Relaxed structures: Na2MnTiS4

In Na2MnTiS4, one Mn atom in 4 was replaced by Fe, Cu or Ag. All runs used one cell of 32 atoms, in which the atoms and the lattice relaxed.

Na2MnTiS4 (P2/m), spin-polarized, relaxed in r2SCAN:
{"group": "P2/m", "cell": {"a": 6.413, "b": 3.599, "c": 6.842, "beta": 108.31}, "sites": [["Mn", "1f", 0, 0.5, 0.5], ["Na", "1a", 0, 0, 0], ["Na", "1e", 0.5, 0.5, 0], ["S", "2m", 0.2442, 0, 0.7049], ["S", "2n", 0.2756, 0.5, 0.2869], ["Ti", "1g", 0.5, 0, 0.5]]}

Na2MnTiS4 (P2/m), spin-polarized, relaxed in PBEsol:
{"group": "P2/m", "cell": {"a": 6.276, "b": 3.518, "c": 6.831, "beta": 107.81}, "sites": [["Mn", "1f", 0, 0.5, 0.5], ["Na", "1a", 0, 0, 0], ["Na", "1e", 0.5, 0.5, 0], ["S", "2m", 0.2343, 0, 0.7005], ["S", "2n", 0.2701, 0.5, 0.289], ["Ti", "1g", 0.5, 0, 0.5]]}

Fe substituting for Mn in Na2MnTiS4 (P2/m), 1 in 4, spin-polarized, relaxed in r2SCAN:
{"group": "C2/m", "cell": {"a": 12.733, "b": 7.19, "c": 13.699, "beta": 108.1}, "sites": [["Fe", "2b", 0, 0.5, 0], ["Mn", "2a", 0, 0, 0], ["Mn", "2c", 0, 0, 0.5], ["Mn", "2d", 0, 0.5, 0.5], ["Na", "4i", 0.2494, 0, 0.7497], ["Na", "4i", 0.25, 0, 0.2488], ["Na", "8j", 0.0002, 0.2499, 0.2502], ["S", "4i", 0.1349, 0.5, 0.8945], ["S", "4i", 0.137, 0, 0.8937], ["S", "4i", 0.1377, 0, 0.3933], ["S", "4i", 0.1378, 0.5, 0.3934], ["S", "8j", 0.1208, 0.2526, 0.1025], ["S", "8j", 0.1219, 0.2507, 0.603], ["Ti", "4e", 0.25, 0.25, 0], ["Ti", "4f", 0.25, 0.25, 0.5]]}

Fe substituting for Mn in Na2MnTiS4 (P2/m), 1 in 4, spin-polarized, relaxed in PBEsol:
{"group": "C2/m", "cell": {"a": 12.429, "b": 7.049, "c": 13.665, "beta": 107.75}, "sites": [["Fe", "2b", 0, 0.5, 0], ["Mn", "2a", 0, 0, 0], ["Mn", "2c", 0, 0, 0.5], ["Mn", "2d", 0, 0.5, 0.5], ["Na", "4i", 0.2494, 0.5, 0.2489], ["Na", "4i", 0.25, 0, 0.2484], ["Na", "8j", 0.0003, 0.2507, 0.2493], ["S", "4i", 0.1331, 0.5, 0.8948], ["S", "4i", 0.1333, 0, 0.8954], ["S", "4i", 0.1345, 0.5, 0.3947], ["S", "4i", 0.1345, 0, 0.3946], ["S", "8j", 0.1162, 0.2492, 0.1], ["S", "8j", 0.1168, 0.2498, 0.6005], ["Ti", "4e", 0.25, 0.25, 0], ["Ti", "4f", 0.25, 0.25, 0.5]]}

Cu substituting for Mn in Na2MnTiS4 (P2/m), 1 in 4, spin-polarized, relaxed in r2SCAN:
{"group": "C2/m", "cell": {"a": 12.889, "b": 7.144, "c": 13.714, "beta": 109.01}, "sites": [["Cu", "2b", 0, 0.5, 0], ["Mn", "2a", 0, 0, 0], ["Mn", "2c", 0, 0, 0.5], ["Mn", "2d", 0, 0.5, 0.5], ["Na", "4i", 0.2432, 0, 0.2485], ["Na", "4i", 0.2483, 0.5, 0.2488], ["Na", "8j", 0.002, 0.253, 0.7518], ["S", "4i", 0.1364, 0, 0.3927], ["S", "4i", 0.1374, 0.5, 0.3925], ["S", "4i", 0.1381, 0, 0.8918], ["S", "4i", 0.1464, 0.5, 0.8902], ["S", "8j", 0.1163, 0.2573, 0.0967], ["S", "8j", 0.123, 0.2503, 0.6022], ["Ti", "4e", 0.25, 0.25, 0], ["Ti", "4f", 0.25, 0.25, 0.5]]}

Cu substituting for Mn in Na2MnTiS4 (P2/m), 1 in 4, spin-polarized, relaxed in PBEsol:
{"group": "C2/m", "cell": {"a": 12.619, "b": 7.01, "c": 13.656, "beta": 108.29}, "sites": [["Cu", "2b", 0, 0.5, 0], ["Mn", "2a", 0, 0, 0], ["Mn", "2c", 0, 0, 0.5], ["Mn", "2d", 0, 0.5, 0.5], ["Na", "4i", 0.2462, 0.5, 0.2474], ["Na", "4i", 0.2464, 0, 0.2479], ["Na", "8j", 0.0012, 0.2521, 0.7529], ["S", "4i", 0.1344, 0, 0.3944], ["S", "4i", 0.1347, 0.5, 0.3942], ["S", "4i", 0.137, 0, 0.8932], ["S", "4i", 0.1407, 0.5, 0.893], ["S", "8j", 0.1137, 0.2483, 0.0964], ["S", "8j", 0.1175, 0.2496, 0.5999], ["Ti", "4e", 0.25, 0.25, 0], ["Ti", "4f", 0.25, 0.25, 0.5]]}

Ag substituting for Mn in Na2MnTiS4 (P2/m), 1 in 4, spin-polarized, relaxed in r2SCAN:
{"group": "C2/m", "cell": {"a": 12.972, "b": 7.205, "c": 13.705, "beta": 108.94}, "sites": [["Ag", "2d", 0, 0.5, 0.5], ["Mn", "2a", 0, 0, 0], ["Mn", "2b", 0, 0.5, 0], ["Mn", "2c", 0, 0, 0.5], ["Na", "4i", 0.2468, 0.5, 0.7483], ["Na", "4i", 0.2494, 0.5, 0.2464], ["Na", "8j", 0.0007, 0.2514, 0.2527], ["S", "4i", 0.1376, 0.5, 0.8929], ["S", "4i", 0.138, 0, 0.8933], ["S", "4i", 0.14, 0, 0.3916], ["S", "4i", 0.1456, 0.5, 0.3908], ["S", "8j", 0.1221, 0.2484, 0.1011], ["S", "8j", 0.1229, 0.2388, 0.6015], ["Ti", "4e", 0.25, 0.25, 0], ["Ti", "4f", 0.25, 0.25, 0.5]]}

Ag substituting for Mn in Na2MnTiS4 (P2/m), 1 in 4, spin-polarized, relaxed in PBEsol:
{"group": "C2/m", "cell": {"a": 12.723, "b": 7.08, "c": 13.664, "beta": 108.48}, "sites": [["Ag", "2d", 0, 0.5, 0.5], ["Mn", "2a", 0, 0, 0], ["Mn", "2b", 0, 0.5, 0], ["Mn", "2c", 0, 0, 0.5], ["Na", "4i", 0.2452, 0.5, 0.7471], ["Na", "4i", 0.2482, 0.5, 0.2453], ["Na", "8j", 0.0007, 0.251, 0.2533], ["S", "4i", 0.1352, 0, 0.8952], ["S", "4i", 0.1352, 0.5, 0.8943], ["S", "4i", 0.1388, 0, 0.3929], ["S", "4i", 0.1435, 0.5, 0.3913], ["S", "8j", 0.1171, 0.2481, 0.0987], ["S", "8j", 0.12, 0.2326, 0.6009], ["Ti", "4e", 0.25, 0.25, 0], ["Ti", "4f", 0.25, 0.25, 0.5]]}
